Relaxed structures: Pm-3m KMgF3(110) on I4mm BaSrTi2O6(100) [perovskite (110)]

2 cells of KMgF3(110) on 1 of BaSrTi2O6(100), with [1-10] along [010]; the film is strained by +0.4% and −0.2% in the plane and +0.1% along its normal. The learned potential PET-MAD placed the film on the substrate, for up to three pairs of terminations. DFT then relaxed up to 6 Å on each side of the interface, with the rest of the substrate held and the rest of the film rigid, and the same atoms of each slab alone.

The interface (7 Ba, 42 F, 14 K, 14 Mg, 42 O, 7 Sr and 14 Ti atoms), relaxed in r2SCAN+rVV10:
140
Lattice="5.5771 0 0 0 7.928 0 0 0 51.84" pbc="T T F"
O 1.207 2.054 6.575
O 4.337 5.779 6.574
Ba 5.574 7.88 7.497
O 2.77 7.865 7.62
Ti 2.512 1.963 7.736
O 2.804 3.895 7.734
Sr 5.548 3.917 7.746
Ti 3.041 5.895 7.743
O 4.341 1.905 8.95
O 1.213 5.858 8.929
O 1.497 1.866 9.225
O 4.062 5.955 9.23
Ti 5.515 1.982 10.46
Ba 2.774 3.931 10.501
O 5.566 3.871 10.456
Ti 0.052 5.98 10.457
O 0.016 7.843 10.468
Sr 2.796 7.917 10.492
O 1.398 1.908 11.863
O 4.179 1.908 11.863
O 1.391 5.872 11.87
O 4.186 5.872 11.87
Ti 2.788 1.984 13.261
O 2.788 3.88 13.261
Sr 0 3.954 13.261
Ti 2.788 5.948 13.261
O 2.788 7.844 13.261
Ba 0 7.895 13.261
O 1.398 1.908 14.658
O 4.179 1.908 14.658
O 1.391 5.872 14.651
O 4.186 5.872 14.651
Ti 0 1.984 16.049
O 0 3.88 16.049
Ba 2.788 3.931 16.049
Ti 0 5.948 16.049
O 0 7.844 16.049
Sr 2.788 7.918 16.049
O 1.398 1.908 17.44
O 4.179 1.908 17.44
O 1.391 5.872 17.447
O 4.186 5.872 17.447
Ti 2.788 1.984 18.838
O 2.788 3.88 18.838
Sr 0 3.954 18.838
Ti 2.788 5.948 18.838
O 2.788 7.844 18.838
Ba 0 7.895 18.838
O 1.395 1.9 20.246
O 4.167 1.906 20.222
O 1.406 5.873 20.214
O 4.194 5.877 20.241
Ti 0.053 1.992 21.621
O 0.008 3.876 21.608
Ba 2.798 3.931 21.616
Ti 5.529 5.954 21.621
O 5.572 7.84 21.638
Sr 2.783 7.92 21.625
O 1.316 1.922 23.05
O 4.137 1.906 22.978
O 1.451 5.889 22.977
O 4.284 5.841 23.062
Ti 2.95 1.994 24.398
Sr 0.024 3.934 24.407
O 2.79 3.884 24.387
Ti 2.645 5.93 24.391
O 2.799 7.841 24.371
Ba 5.575 7.887 24.431
O 4.19 1.956 25.723
O 1.403 5.841 25.717
F 1.378 1.955 25.833
F 4.218 5.835 25.832
Mg 5.524 1.934 27.245
F 0.012 3.903 27.202
K 2.801 3.911 27.244
Mg 0.076 5.875 27.243
F 0.011 7.867 27.245
K 2.798 7.87 27.249
F 1.381 1.927 28.64
F 4.222 5.883 28.64
F 4.18 1.927 28.665
F 1.423 5.884 28.662
Mg 2.787 1.925 30.05
Mg 2.817 5.887 30.05
K 0.013 3.904 30.057
F 2.802 3.905 30.059
K 0.014 7.869 30.054
F 2.802 7.869 30.051
F 1.4 1.922 31.451
F 4.189 1.923 31.457
F 1.415 5.888 31.456
F 4.204 5.888 31.452
Mg 0.015 1.923 32.856
F 0.015 3.905 32.856
K 2.803 3.905 32.856
Mg 0.015 5.887 32.856
F 0.015 7.869 32.856
K 2.803 7.869 32.856
F 1.409 1.923 34.254
F 4.197 1.923 34.254
F 1.409 5.887 34.254
F 4.197 5.887 34.254
Mg 2.803 1.923 35.652
K 0.015 3.905 35.652
F 2.803 3.905 35.652
Mg 2.803 5.887 35.652
K 0.015 7.869 35.652
F 2.803 7.869 35.652
F 1.409 1.923 37.049
F 4.197 1.923 37.049
F 1.409 5.887 37.049
F 4.197 5.887 37.049
Mg 0.015 1.923 38.447
F 0.015 3.905 38.447
K 2.803 3.905 38.447
Mg 0.015 5.887 38.447
F 0.015 7.869 38.447
K 2.803 7.869 38.447
F 1.409 1.923 39.844
F 4.197 1.923 39.844
F 1.409 5.887 39.844
F 4.197 5.887 39.844
F 2.813 3.905 41.248
K 5.56 3.903 41.219
F 2.813 7.869 41.248
K 5.56 7.867 41.219
Mg 2.796 1.923 41.26
Mg 2.796 5.888 41.26
F 1.305 1.923 42.524
F 1.305 5.887 42.524
F 4.067 1.925 42.797
F 4.067 5.888 42.797
Mg 0.062 1.925 43.973
Mg 0.062 5.889 43.973
F 5.365 3.907 44.08
F 5.365 7.871 44.08
K 2.663 3.909 44.26
K 2.663 7.873 44.26
F 1.402 1.926 45.27
F 1.402 5.89 45.27

The strained slab of Pm-3m KMgF3(110) alone (42 F, 14 K and 14 Mg atoms), relaxed in r2SCAN+rVV10:
70
Lattice="5.5771 0 0 0 7.928 0 0 0 33.6" pbc="T T F"
F 1.568 1.926 7.197
F 4.051 5.886 7.195
K 2.808 3.908 8.211
K 2.808 7.869 8.199
F 0.02 3.906 8.4
F 0.019 7.87 8.394
Mg 0.195 1.923 8.461
Mg 5.421 5.888 8.462
F 4.141 1.923 9.613
F 1.475 5.89 9.613
F 1.352 1.921 9.96
F 4.263 5.888 9.959
Mg 2.835 1.922 11.185
K 0.02 3.902 11.215
F 2.807 3.905 11.185
Mg 2.782 5.887 11.185
K 0.021 7.868 11.216
F 2.808 7.869 11.189
F 4.255 1.923 12.546
F 1.36 5.886 12.546
F 1.47 1.923 12.652
F 4.146 5.886 12.653
Mg 0.02 1.922 14.004
F 0.02 3.904 14.004
K 2.808 3.904 14.004
Mg 0.02 5.886 14.004
F 0.02 7.868 14.004
K 2.808 7.868 14.004
F 1.414 1.922 15.401
F 4.202 1.922 15.401
F 1.414 5.886 15.401
F 4.202 5.886 15.401
Mg 2.808 1.922 16.799
K 0.02 3.904 16.799
F 2.808 3.904 16.799
Mg 2.808 5.886 16.799
K 0.02 7.868 16.799
F 2.808 7.868 16.799
F 1.414 1.922 18.197
F 4.202 1.922 18.197
F 1.414 5.886 18.197
F 4.202 5.886 18.197
Mg 0.02 1.922 19.594
F 0.02 3.904 19.594
K 2.808 3.904 19.594
Mg 0.02 5.886 19.594
F 0.02 7.868 19.594
K 2.808 7.868 19.594
F 1.414 1.922 20.991
F 4.202 1.922 20.991
F 1.414 5.886 20.991
F 4.202 5.886 20.991
Mg 2.801 1.923 22.408
F 2.818 3.904 22.396
K 5.565 3.902 22.367
Mg 2.801 5.886 22.408
F 2.818 7.868 22.396
K 5.565 7.866 22.367
F 1.31 1.922 23.672
F 1.31 5.886 23.672
F 4.072 1.923 23.944
F 4.072 5.887 23.944
Mg 0.067 1.924 25.121
Mg 0.067 5.888 25.121
F 5.37 3.906 25.228
F 5.37 7.87 25.228
K 2.668 3.908 25.407
K 2.668 7.872 25.407
F 1.407 1.925 26.417
F 1.407 5.889 26.417
